Relaxed structures from a DFT study of an adlayer of CH3 on Ru(10-11)

They can include metastable forms and reference structures, such as a clean host or a free molecule. Learned potentials proposed many of the starting structures, and made any amorphous part.

A slab (C12H36Ru56), relaxed in rev-vdW-DF2 with the first 28 atoms held:
104
Lattice="9.7555 0 0 -4.8777 9.4871 0 0 0 22.5" pbc="T T F"
Ru 3.493 0 6
Ru 8.371 1.355 6
Ru 3.493 2.711 6
Ru -1.385 4.066 6
Ru 3.493 5.421 6
Ru -1.385 6.777 6
Ru 3.493 8.132 6
Ru 0.866 0 6.343
Ru 5.743 1.355 6.343
Ru 0.866 2.711 6.343
Ru 5.744 4.066 6.343
Ru 0.866 5.421 6.343
Ru 5.744 6.777 6.343
Ru 0.866 8.132 6.343
Ru 7.241 0 8.058
Ru 2.363 1.355 8.058
Ru 7.241 2.711 8.058
Ru 2.363 4.066 8.058
Ru -2.515 5.421 8.058
Ru 2.363 6.777 8.058
Ru -2.515 8.132 8.058
Ru 4.614 0 8.401
Ru -0.264 1.355 8.401
Ru 4.614 2.711 8.401
Ru -0.264 4.066 8.401
Ru 4.614 5.421 8.401
Ru -0.264 6.777 8.401
Ru 4.614 8.132 8.401
Ru 1.215 0.005 10.146
Ru 6.097 1.326 10.125
Ru 1.231 2.7 10.109
Ru 6.12 4.073 10.104
Ru 1.218 5.438 10.112
Ru 1.218 8.139 10.15
Ru 6.119 6.791 10.167
Ru 3.485 1.347 10.455
Ru 8.362 2.696 10.481
Ru 3.441 4.085 10.453
Ru -1.384 5.421 10.453
Ru 3.457 6.796 10.525
Ru -1.411 8.147 10.52
Ru 3.469 9.481 10.55
Ru 5.074 2.697 12.011
Ru 0.157 4.069 12.047
Ru 0.159 1.327 12.114
Ru 4.997 5.42 12.07
Ru 0.197 6.771 12.076
Ru 5.075 8.14 12.114
Ru 5.115 0.031 12.153
Ru 2.437 2.674 12.352
Ru 7.243 4.089 12.472
Ru -2.507 6.811 12.598
Ru 7.308 1.408 12.731
Ru 2.368 5.264 12.822
Ru 2.41 8.028 12.817
Ru 2.545 0.16 13.063
C 5.495 4.016 13.743
H -0.342 7.202 13.711
H 0.012 3.556 13.755
H 4.681 4.833 13.803
H 4.718 7.724 13.823
H 4.819 0.356 13.903
H 4.815 3.115 13.861
C 5.768 7.226 14.036
C 0.422 0.772 14.078
C 5.866 0.849 14.13
H 2.947 2.93 14.081
C 0.898 4.264 14.09
C 0.79 7.37 14.064
H -1.683 4.462 14.209
C -1.975 5.548 14.294
H 1.287 0.1 14.392
H 9.344 0.148 14.384
C 2.938 1.815 14.387
H 5.396 6.311 14.493
H 0.508 1.64 14.736
H 5.532 1.741 14.659
H 5.942 4.08 14.743
H 0.399 5.005 14.716
H -1.051 5.957 14.709
H 1.044 6.539 14.711
H 0.531 8.202 14.712
C 7.863 2.179 14.753
H -0.996 2.797 14.821
H 1.357 3.544 14.772
H 6.283 0.182 14.882
H 3.913 1.739 14.864
C 3.058 5.219 14.937
H -3.604 7.833 14.855
C 3.011 8.156 14.994
H -2.727 5.576 15.092
H -1.638 7.8 15.138
C -1.744 8.884 15.114
H 2.2 1.802 15.199
H 7.05 2.736 15.231
H 3.912 5.858 15.164
H 3.313 4.2 15.265
H 3.965 7.726 15.309
H 3.051 9.211 15.26
H 8.048 1.312 15.397
H -0.822 9.339 15.494
H 2.245 5.557 15.591
H 2.266 7.694 15.649
H -2.529 9.166 15.834

A slab (C12H36Ru56), relaxed in rev-vdW-DF2 with the first 28 atoms held:
104
Lattice="9.7555 0 0 -4.8777 9.4871 0 0 0 22.5" pbc="T T F"
Ru 3.493 0 6
Ru 8.371 1.355 6
Ru 3.493 2.711 6
Ru -1.385 4.066 6
Ru 3.493 5.421 6
Ru -1.385 6.777 6
Ru 3.493 8.132 6
Ru 0.866 0 6.343
Ru 5.743 1.355 6.343
Ru 0.866 2.711 6.343
Ru 5.744 4.066 6.343
Ru 0.866 5.421 6.343
Ru 5.744 6.777 6.343
Ru 0.866 8.132 6.343
Ru 7.241 0 8.058
Ru 2.363 1.355 8.058
Ru 7.241 2.711 8.058
Ru 2.363 4.066 8.058
Ru -2.515 5.421 8.058
Ru 2.363 6.777 8.058
Ru -2.515 8.132 8.058
Ru 4.614 0 8.401
Ru -0.264 1.355 8.401
Ru 4.614 2.711 8.401
Ru -0.264 4.066 8.401
Ru 4.614 5.421 8.401
Ru -0.264 6.777 8.401
Ru 4.614 8.132 8.401
Ru 6.102 1.331 10.117
Ru 1.217 2.71 10.132
Ru 6.128 4.066 10.114
Ru 1.209 5.427 10.116
Ru 1.215 8.141 10.137
Ru 1.211 0.01 10.155
Ru 6.117 6.802 10.153
Ru 3.478 1.353 10.453
Ru -1.386 2.71 10.501
Ru 3.445 4.09 10.454
Ru -1.383 5.411 10.474
Ru 3.457 6.782 10.513
Ru -1.415 8.15 10.506
Ru 3.462 9.484 10.535
Ru 5.078 2.693 12.018
Ru 5.111 0.024 12.11
Ru 0.164 1.33 12.129
Ru 0.171 4.058 12.139
Ru 5.02 5.429 12.064
Ru 0.169 6.781 12.056
Ru 5.05 8.145 12.108
Ru 2.429 2.705 12.363
Ru 7.236 4.078 12.485
Ru 2.491 5.364 12.557
Ru -2.53 6.818 12.596
Ru 7.281 1.383 12.804
Ru 2.365 8.006 12.841
Ru 2.414 0.208 13.113
H 9.203 0.905 13.688
H -0.411 7.048 13.691
H 4.585 0.271 13.766
H 4.699 3.091 13.811
C 5.564 3.833 13.841
H 4.635 7.752 13.795
C 5.737 0.712 14.039
C 5.682 7.205 13.982
C 0.607 0.685 14.132
H 2.845 2.933 14.114
H 5.01 4.758 14.068
C 0.728 7.265 14.056
H -1.705 4.513 14.178
C 0.392 3.891 14.255
C -2.099 5.565 14.308
C 2.903 1.826 14.427
H 5.258 6.296 14.406
H -0.408 3.213 14.527
H 5.396 1.593 14.579
H 1.302 3.502 14.688
H 0.214 4.86 14.717
C 2.994 5.176 14.684
H 1.004 6.413 14.668
H 0.391 8.056 14.726
H -4.616 9.335 14.739
H 6.085 0.008 14.787
H 0.713 1.543 14.795
H 3.913 1.757 14.823
H 6.067 3.546 14.771
H -1.228 5.992 14.818
H -3.67 7.769 14.822
C 7.716 1.917 14.993
H 3.342 4.194 15.029
H 6.85 5.51 15.046
H 3.75 5.887 15.016
C 2.959 8.202 14.978
H -1.784 7.845 15.126
C -1.934 8.925 15.134
H 3.232 9.24 15.145
H 7.688 2.998 15.151
H 2.252 1.846 15.309
H 2.101 5.396 15.276
H 3.795 7.583 15.314
H 8.687 1.581 15.366
H -1.028 9.386 15.55
H 6.973 1.486 15.675
H 2.134 7.952 15.656
H -2.754 9.169 15.825

A slab (C12H36Ru56), relaxed in rev-vdW-DF2 with the first 28 atoms held:
104
Lattice="9.7555 0 0 -4.8777 9.4871 0 0 0 22.5" pbc="T T F"
Ru 3.493 0 6
Ru 8.371 1.355 6
Ru 3.493 2.711 6
Ru -1.385 4.066 6
Ru 3.493 5.421 6
Ru -1.385 6.777 6
Ru 3.493 8.132 6
Ru 0.866 0 6.343
Ru 5.743 1.355 6.343
Ru 0.866 2.711 6.343
Ru 5.744 4.066 6.343
Ru 0.866 5.421 6.343
Ru 5.744 6.777 6.343
Ru 0.866 8.132 6.343
Ru 7.241 0 8.058
Ru 2.363 1.355 8.058
Ru 7.241 2.711 8.058
Ru 2.363 4.066 8.058
Ru -2.515 5.421 8.058
Ru 2.363 6.777 8.058
Ru -2.515 8.132 8.058
Ru 4.614 0 8.401
Ru -0.264 1.355 8.401
Ru 4.614 2.711 8.401
Ru -0.264 4.066 8.401
Ru 4.614 5.421 8.401
Ru -0.264 6.777 8.401
Ru 4.614 8.132 8.401
Ru 1.228 0 10.136
Ru 6.119 1.337 10.146
Ru 1.249 2.704 10.105
Ru 6.099 4.069 10.115
Ru 1.221 5.428 10.125
Ru 6.085 6.792 10.135
Ru 1.223 8.14 10.136
Ru 3.49 1.36 10.456
Ru -1.383 2.7 10.466
Ru 3.472 4.099 10.489
Ru -1.411 5.421 10.463
Ru -1.396 8.14 10.475
Ru 3.488 9.461 10.518
Ru 3.462 6.787 10.551
Ru 5.092 2.738 12.027
Ru 5.057 0.013 12.131
Ru 0.171 1.307 12.072
Ru 0.188 4.043 12.072
Ru 5.04 5.416 12.115
Ru 0.203 6.778 12.079
Ru 5.068 8.114 12.168
Ru 2.423 2.69 12.365
Ru -2.501 6.829 12.397
Ru 7.263 1.313 12.546
H -1.109 5.326 12.594
Ru 2.4 5.288 12.805
Ru 2.388 8.057 12.799
Ru 7.307 4.099 12.91
Ru 2.533 0.174 13.043
H 4.708 3.112 13.79
H -0.323 7.047 13.773
H 4.822 0.363 13.928
C 5.462 3.976 13.891
C 0.926 4.295 13.914
H 4.714 4.843 13.898
C 5.721 7.249 14.019
C 0.453 0.794 14.055
C 5.866 0.846 14.079
H 8.135 1.463 14.103
H 2.91 2.915 14.142
C 0.791 7.342 14.088
H -2.999 6.832 14.214
C 7.914 2.596 14.296
H 9.405 0.136 14.368
H 1.335 0.177 14.417
C 2.952 1.805 14.419
H 5.072 6.46 14.392
H 0.325 4.982 14.514
H 5.611 1.78 14.575
H -0.833 2.884 14.588
H 1.176 3.45 14.565
H 0.501 1.686 14.688
H -4.055 8.054 14.749
H 0.508 8.195 14.695
H 6.336 0.206 14.82
H -1.332 5.912 14.788
H 1.095 6.547 14.758
H 3.942 1.728 14.865
C -1.996 5.049 14.894
C 3.025 8.254 14.922
H 5.663 3.882 14.973
C 2.956 5.196 14.969
H -1.618 7.76 15.061
H 3.962 7.756 15.138
C -1.781 8.837 15.074
H 2.235 1.754 15.248
H 7.263 2.575 15.181
H 3.766 5.885 15.228
H 3.139 9.306 15.213
H 3.261 4.191 15.29
H 6.845 5.383 15.399
H -0.885 9.315 15.486
H -1.491 4.35 15.571
H 2.112 5.468 15.618
H 2.29 7.83 15.616
H -2.585 9.037 15.8

A slab (C13H39Ru56), relaxed in rev-vdW-DF2 with the first 28 atoms held:
108
Lattice="9.7555 0 0 -4.8777 9.4871 0 0 0 22.5" pbc="T T F"
Ru 3.493 0 6
Ru 8.371 1.355 6
Ru 3.493 2.711 6
Ru -1.385 4.066 6
Ru 3.493 5.421 6
Ru -1.385 6.777 6
Ru 3.493 8.132 6
Ru 0.866 0 6.343
Ru 5.743 1.355 6.343
Ru 0.866 2.711 6.343
Ru 5.744 4.066 6.343
Ru 0.866 5.421 6.343
Ru 5.744 6.777 6.343
Ru 0.866 8.132 6.343
Ru 7.241 0 8.058
Ru 2.363 1.355 8.058
Ru 7.241 2.711 8.058
Ru 2.363 4.066 8.058
Ru -2.515 5.421 8.058
Ru 2.363 6.777 8.058
Ru -2.515 8.132 8.058
Ru 4.614 0 8.401
Ru -0.264 1.355 8.401
Ru 4.614 2.711 8.401
Ru -0.264 4.066 8.401
Ru 4.614 5.421 8.401
Ru -0.264 6.777 8.401
Ru 4.614 8.132 8.401
Ru 6.114 1.354 10.104
Ru 1.23 5.384 10.084
Ru 6.112 6.794 10.101
Ru 1.235 8.165 10.132
Ru 1.241 0.03 10.153
Ru 1.24 2.686 10.16
Ru 6.123 4.06 10.155
Ru 3.47 1.36 10.494
Ru -1.387 2.742 10.497
Ru 3.494 4.082 10.455
Ru -1.433 5.425 10.496
Ru 3.471 6.795 10.456
Ru -1.414 8.131 10.464
Ru 3.48 9.483 10.459
Ru 5.066 5.443 12.03
Ru 0.178 6.782 12.029
Ru 0.134 1.334 12.102
Ru 4.989 2.789 12.098
Ru 0.164 4.098 12.129
Ru 5.125 8.187 12.163
Ru 0.121 9.46 12.241
Ru 2.403 5.427 12.332
Ru 7.198 1.27 12.448
H -1.835 8.538 12.427
Ru -2.497 6.79 12.726
Ru 2.421 2.748 12.781
Ru 7.438 3.967 12.962
Ru 2.436 7.96 13.046
H -0.93 6.846 13.344
Ru 2.292 0.326 13.402
H 4.007 8.57 13.393
C 5.451 6.833 13.619
C 0.55 7.965 13.557
H 5.11 3.63 13.655
H 4.799 5.815 13.709
H 4.618 0.791 13.803
H -0.313 2.288 13.809
H 8.124 1.031 13.922
C 8.328 2.216 13.945
C 5.789 1.029 13.986
C 3.987 3.345 14.016
C -0.39 4.652 14.047
H -1.484 5.072 14.111
H 2.142 5.171 14.078
H 5.643 1.992 14.445
H 0.045 5.607 14.352
C 2.44 6.261 14.381
H 3.809 4.315 14.482
H 9.542 0.237 14.553
H 0.195 7.969 14.592
H 5.303 7.105 14.672
H 6.094 0.345 14.768
H 4.165 2.643 14.83
C 0.797 0.156 14.928
C 1.777 2.979 14.914
H -0.258 3.954 14.869
C -2.137 6.907 14.928
H 8.182 2.314 15.033
H 3.366 6.148 14.959
H 0.772 2.608 15.077
C 6.648 4 15.059
H 1.622 6.403 15.103
H 1.802 4.029 15.221
H 5.858 4.747 15.202
H -2.532 7.858 15.247
C 2.749 8.537 15.21
H -1.096 6.845 15.267
H 7.809 0.114 15.39
C 3.297 0.302 15.357
H 6.269 3.036 15.415
H -2.696 6.122 15.427
H -4.015 8.682 15.448
H -0.808 9.02 15.376
H 3.788 1.259 15.556
H 2.429 2.437 15.598
H 3.609 7.995 15.618
H 0.953 0.933 15.678
H 7.489 4.246 15.719
H 1.858 8.25 15.786
H 2.629 0.111 16.204

A slab (C13H39Ru56), relaxed in rev-vdW-DF2 with the first 28 atoms held:
108
Lattice="9.7555 0 0 -4.8777 9.4871 0 0 0 22.5" pbc="T T F"
Ru 3.493 0 6
Ru 8.371 1.355 6
Ru 3.493 2.711 6
Ru -1.385 4.066 6
Ru 3.493 5.421 6
Ru -1.385 6.777 6
Ru 3.493 8.132 6
Ru 0.866 0 6.343
Ru 5.743 1.355 6.343
Ru 0.866 2.711 6.343
Ru 5.744 4.066 6.343
Ru 0.866 5.421 6.343
Ru 5.744 6.777 6.343
Ru 0.866 8.132 6.343
Ru 7.241 0 8.058
Ru 2.363 1.355 8.058
Ru 7.241 2.711 8.058
Ru 2.363 4.066 8.058
Ru -2.515 5.421 8.058
Ru 2.363 6.777 8.058
Ru -2.515 8.132 8.058
Ru 4.614 0 8.401
Ru -0.264 1.355 8.401
Ru 4.614 2.711 8.401
Ru -0.264 4.066 8.401
Ru 4.614 5.421 8.401
Ru -0.264 6.777 8.401
Ru 4.614 8.132 8.401
Ru 1.225 0.012 10.11
Ru 6.101 1.367 10.13
Ru 1.215 2.712 10.083
Ru 6.116 4.053 10.118
Ru 1.23 5.417 10.146
Ru 6.113 6.765 10.119
Ru 1.238 8.141 10.137
Ru 8.335 0.048 10.509
Ru 3.445 1.334 10.479
Ru 8.339 2.72 10.508
Ru 3.482 4.094 10.469
Ru -1.404 5.44 10.479
Ru 3.451 6.78 10.491
Ru -1.398 8.148 10.51
Ru 5.023 8.087 12.047
Ru 5.148 0.05 12.111
Ru 5.031 2.732 12.058
Ru 0.126 4.096 12.084
Ru 5.036 5.423 12.09
Ru 0.208 6.792 12.079
Ru 0.226 1.36 12.255
Ru 2.418 2.687 12.476
Ru -2.499 6.764 12.485
H 3.472 9.445 12.531
Ru 7.315 4.08 12.742
Ru -2.354 9.423 12.663
Ru 7.31 1.417 12.827
Ru 2.497 5.305 12.793
Ru 2.331 8.083 12.879
C -4.134 9.321 13.552
H 0.293 4.868 13.654
H 2.778 6.695 13.712
H -0.49 7.2 13.698
H 5.106 8.192 13.721
H 4.706 0.416 13.807
H 4.939 3.155 13.799
C 3.835 2.816 13.95
C 4.277 5.65 13.904
H 0.088 2.039 13.973
C -0.837 4.534 13.987
C 5.795 0.797 14.104
C 1.188 2.337 14.123
C 0.629 7.423 14.092
H 4.433 6.6 14.401
H 3.814 1.87 14.451
H -1.039 5.471 14.502
H 0.571 0.088 14.601
H 1.028 3.288 14.605
C -2.844 6.792 14.602
H 5.505 1.68 14.664
H 3.591 3.576 14.674
H -0.651 3.775 14.744
H 4.387 4.885 14.664
H 0.331 8.256 14.716
H 6.106 0.064 14.831
H 1.602 1.638 14.85
H 0.884 6.612 14.756
C 8.109 1.475 14.886
C 6.655 3.863 14.884
H 6.392 5.889 14.869
C -1.892 9.384 14.881
H 8.857 0.707 15.045
H -3.445 7.625 14.965
C 2.978 8.125 15.009
H -1.211 2.438 15.136
H 5.743 4.422 15.056
C 2.049 4.987 15.062
H -1.266 8.527 15.116
H 6.457 2.844 15.189
H -1.903 6.819 15.173
H 4.044 8.315 15.16
H 3.492 0.768 15.312
H 0.993 5.058 15.354
H 2.385 4.023 15.454
H 2.75 7.205 15.54
H 2.434 8.899 15.547
H -2.792 9.264 15.495
H 7.332 1.309 15.641
H 7.401 4.255 15.584
H 2.594 5.72 15.657

A slab (C13H39Ru56), relaxed in rev-vdW-DF2 with the first 28 atoms held:
108
Lattice="9.7555 0 0 -4.8777 9.4871 0 0 0 22.5" pbc="T T F"
Ru 3.493 0 6
Ru 8.371 1.355 6
Ru 3.493 2.711 6
Ru -1.385 4.066 6
Ru 3.493 5.421 6
Ru -1.385 6.777 6
Ru 3.493 8.132 6
Ru 0.866 0 6.343
Ru 5.743 1.355 6.343
Ru 0.866 2.711 6.343
Ru 5.744 4.066 6.343
Ru 0.866 5.421 6.343
Ru 5.744 6.777 6.343
Ru 0.866 8.132 6.343
Ru 7.241 0 8.058
Ru 2.363 1.355 8.058
Ru 7.241 2.711 8.058
Ru 2.363 4.066 8.058
Ru -2.515 5.421 8.058
Ru 2.363 6.777 8.058
Ru -2.515 8.132 8.058
Ru 4.614 0 8.401
Ru -0.264 1.355 8.401
Ru 4.614 2.711 8.401
Ru -0.264 4.066 8.401
Ru 4.614 5.421 8.401
Ru -0.264 6.777 8.401
Ru 4.614 8.132 8.401
Ru 1.226 0.006 10.079
Ru 6.115 1.378 10.143
Ru 1.24 2.69 10.081
Ru 1.214 5.414 10.122
Ru 6.113 6.776 10.131
Ru 1.214 8.122 10.108
Ru 6.103 4.071 10.155
Ru 3.486 1.378 10.517
Ru -1.41 2.757 10.475
Ru 3.476 4.085 10.485
Ru -1.455 5.427 10.525
Ru 3.463 6.807 10.504
Ru -1.425 8.149 10.482
Ru 3.449 9.484 10.476
Ru 0.194 1.396 12.005
Ru 5.046 0.002 12.065
Ru 5.031 2.763 12.13
Ru 0.241 4.07 12.101
Ru 5.041 5.468 12.064
Ru 5.137 8.178 12.074
Ru 0.168 6.778 12.192
Ru 2.416 5.454 12.504
Ru 7.213 1.337 12.598
H -1.39 8.012 12.574
Ru 2.42 0.068 12.695
Ru 2.506 8.139 12.657
Ru 2.482 2.756 12.756
Ru -2.586 6.72 12.918
Ru 7.539 3.93 12.964
H 0.192 2.462 13.439
H 4.361 5.936 13.648
C 0.754 8.091 13.6
H 8.508 1.118 13.718
C -1.007 2.329 13.662
C -0.422 5.046 13.742
H 4.626 8.682 13.7
H 0.165 9.124 13.745
H 5.244 3.42 13.758
H -1.608 5.348 13.9
H -0.096 6.139 13.893
C 4.084 3.22 14.046
C -4.074 9.171 13.973
C 5.489 6.121 14.065
H 0.408 0.601 14.414
H 3.904 4.189 14.503
C 2.271 5.607 14.646
C 3.282 0.234 14.678
H 3.997 1.039 14.727
C 6.457 1.165 14.687
H -0.847 2.409 14.748
H -0.125 4.672 14.734
H 5.675 5.3 14.745
H 5.207 6.983 14.667
H 0.624 7.81 14.657
H 4.17 2.492 14.85
C 3.065 8.303 14.823
H -3.786 8.544 14.816
H 5.799 1.986 14.924
C 1.706 2.651 14.862
H -1.076 8.811 14.948
H 5.957 0.247 14.965
H 0.877 3.339 15.037
H 1.884 4.661 14.99
H 1.601 6.389 15.003
H 1.339 1.659 15.109
C -2.132 6.936 15.099
H 3.745 7.496 15.086
H 3.547 9.244 15.099
C 7.151 3.825 15.168
H 3.227 5.765 15.162
H -1.055 6.968 15.314
H 7.319 1.224 15.353
H 2.524 0.397 15.45
H 6.095 3.876 15.466
H -2.574 7.849 15.487
H 2.203 8.205 15.489
H 2.481 2.885 15.6
H 7.54 2.919 15.622
H -2.063 4.638 15.644
H -2.564 6.136 15.696

A slab (C13H39Ru56), relaxed in rev-vdW-DF2 with the first 28 atoms held:
108
Lattice="9.7555 0 0 -4.8777 9.4871 0 0 0 22.5" pbc="T T F"
Ru 3.493 0 6
Ru 8.371 1.355 6
Ru 3.493 2.711 6
Ru -1.385 4.066 6
Ru 3.493 5.421 6
Ru -1.385 6.777 6
Ru 3.493 8.132 6
Ru 0.866 0 6.343
Ru 5.743 1.355 6.343
Ru 0.866 2.711 6.343
Ru 5.744 4.066 6.343
Ru 0.866 5.421 6.343
Ru 5.744 6.777 6.343
Ru 0.866 8.132 6.343
Ru 7.241 0 8.058
Ru 2.363 1.355 8.058
Ru 7.241 2.711 8.058
Ru 2.363 4.066 8.058
Ru -2.515 5.421 8.058
Ru 2.363 6.777 8.058
Ru -2.515 8.132 8.058
Ru 4.614 0 8.401
Ru -0.264 1.355 8.401
Ru 4.614 2.711 8.401
Ru -0.264 4.066 8.401
Ru 4.614 5.421 8.401
Ru -0.264 6.777 8.401
Ru 4.614 8.132 8.401
Ru 6.087 1.383 10.146
Ru 1.242 2.696 10.113
Ru 1.209 5.419 10.108
Ru 6.097 6.787 10.147
Ru 1.223 8.123 10.109
Ru -3.64 9.469 10.087
Ru 6.102 4.066 10.174
Ru 8.324 0.035 10.425
Ru 3.467 1.36 10.518
Ru -1.381 2.729 10.484
Ru 3.47 4.082 10.485
Ru -1.459 5.428 10.5
Ru 3.466 6.776 10.454
Ru -1.427 8.137 10.488
Ru 4.995 0.004 12.083
Ru 5.019 2.728 12.134
Ru 5.02 5.468 12.095
Ru 5.106 8.162 12.111
Ru 0.283 1.433 12.15
Ru 0.145 4.082 12.166
Ru 0.092 6.808 12.2
Ru 2.374 8.113 12.385
H 3.684 9.479 12.405
Ru 7.339 1.32 12.545
Ru 2.38 5.473 12.493
Ru 7.34 3.978 12.719
Ru -2.456 9.461 12.734
Ru 2.457 2.884 12.775
Ru -2.657 6.794 13.016
C -0.977 2.613 13.288
H 2.594 1.413 13.618
C -0.617 5.255 13.635
H 4.254 5.894 13.646
C 0.77 8.124 13.603
H -0.457 6.423 13.821
H 0.276 9.196 13.795
H 5.239 2.793 13.88
H -1.822 5.267 13.858
H 4.58 8.676 13.98
C -4.258 9.33 14.05
C 4.1 3.073 14.108
C 5.341 6.243 14.093
H 0.175 0.815 14.316
H -0.727 2.596 14.355
H 4.17 4.08 14.508
C 7.36 0.605 14.641
C 2.379 5.936 14.623
H 4.927 7.089 14.649
H -0.339 4.965 14.664
H 0.854 7.866 14.671
C 3.334 0.172 14.769
H 4.221 0.803 14.797
C 1.616 3.019 14.829
H 5.542 5.47 14.827
H 2.765 9.039 14.789
C 6.968 3.637 14.895
H 0.801 3.736 14.876
H 2.756 6.94 14.866
H -3.744 8.952 14.934
H 3.991 2.387 14.95
H 1.359 5.858 15.023
H 6.365 0.737 15.093
H 1.233 2.041 15.136
H 6.744 2.597 15.099
H -1.248 8.676 15.101
H 8.083 1.2 15.216
H 2.995 5.216 15.178
C -2.273 6.853 15.214
H 6.155 4.218 15.337
H -1.861 3.874 15.438
H -1.216 7.051 15.442
H 2.609 0.585 15.483
H 2.364 3.325 15.567
H -2.518 5.894 15.678
H -2.888 7.618 15.697
H 4.174 8.812 17.001
H 3.848 7.057 17.157
C 4.312 7.928 17.637
H 5.383 7.739 17.779
H 3.839 8.104 18.61

A slab (C13H39Ru56), relaxed in rev-vdW-DF2 with the first 28 atoms held:
108
Lattice="9.7555 0 0 -4.8777 9.4871 0 0 0 22.5" pbc="T T F"
Ru 3.493 0 6
Ru 8.371 1.355 6
Ru 3.493 2.711 6
Ru -1.385 4.066 6
Ru 3.493 5.421 6
Ru -1.385 6.777 6
Ru 3.493 8.132 6
Ru 0.866 0 6.343
Ru 5.743 1.355 6.343
Ru 0.866 2.711 6.343
Ru 5.744 4.066 6.343
Ru 0.866 5.421 6.343
Ru 5.744 6.777 6.343
Ru 0.866 8.132 6.343
Ru 7.241 0 8.058
Ru 2.363 1.355 8.058
Ru 7.241 2.711 8.058
Ru 2.363 4.066 8.058
Ru -2.515 5.421 8.058
Ru 2.363 6.777 8.058
Ru -2.515 8.132 8.058
Ru 4.614 0 8.401
Ru -0.264 1.355 8.401
Ru 4.614 2.711 8.401
Ru -0.264 4.066 8.401
Ru 4.614 5.421 8.401
Ru -0.264 6.777 8.401
Ru 4.614 8.132 8.401
Ru 1.223 0.019 10.122
Ru 6.11 1.36 10.094
Ru 1.234 2.702 10.113
Ru 6.111 4.056 10.148
Ru 1.225 5.412 10.133
Ru 6.13 6.782 10.123
Ru 1.211 8.144 10.112
Ru 3.455 1.372 10.515
Ru -1.388 2.757 10.464
Ru 3.473 4.098 10.486
Ru -1.425 5.422 10.491
Ru 3.489 6.795 10.52
Ru -1.427 8.182 10.513
Ru 3.456 9.46 10.462
Ru 0.174 1.386 12.032
Ru 5.047 5.472 12.027
Ru 0.127 6.746 12.035
Ru 4.989 2.763 12.085
Ru 0.219 4.084 12.129
Ru 5.151 8.171 12.069
Ru 0.159 9.466 12.219
Ru 7.219 1.292 12.415
Ru 2.391 5.461 12.512
Ru 2.48 8.113 12.671
Ru 2.41 0.075 12.815
Ru 2.445 2.726 12.752
Ru -2.435 6.658 12.833
Ru 7.6 3.753 13.095
H -1.838 8.118 13.46
C 0.677 8.011 13.563
H -0.049 2.129 13.723
H 5.15 3.612 13.657
H -2.601 5.211 13.717
H 0.136 6.932 13.726
H 4.563 8.633 13.701
H 8.306 0.845 13.762
H 4.82 0.771 13.893
C 8.575 2.001 13.876
C 5.921 1.059 14.047
C 4.035 3.271 13.998
C -0.453 4.437 13.998
C 5.184 6.106 13.992
C -4.114 9.05 14.036
H 4.309 6.718 14.165
H 6.035 6.761 14.296
H -0.463 5.446 14.366
H 0.383 0.449 14.545
H 5.794 2.023 14.506
H 3.764 4.219 14.454
C 2.127 5.622 14.643
H 0.534 8.284 14.612
H 5.231 5.281 14.7
H 6.322 0.379 14.794
H 4.233 2.556 14.796
H -0.181 3.792 14.825
H -3.856 8.351 14.832
C 3.164 0.171 14.916
C 1.795 2.518 14.885
C 2.955 8.354 14.914
H 8.543 2.012 14.977
H 1.862 4.639 15.002
H 1.353 6.308 14.996
H 3.622 1.129 15.133
H 1.289 1.589 15.128
H 1.109 3.316 15.113
H 3.058 5.912 15.139
C -1.903 6.748 15.051
H -0.982 8.889 15.144
H 3.219 9.382 15.197
C 7.064 3.672 15.269
H -0.855 6.965 15.279
H 3.775 7.735 15.294
H 6.176 4.257 15.538
H -2.163 5.803 15.518
H -2.497 7.529 15.529
H 2.082 8.073 15.513
H 2.342 0.055 15.63
H 2.611 2.62 15.605
H 6.878 2.646 15.604
H -1.852 4.039 15.872
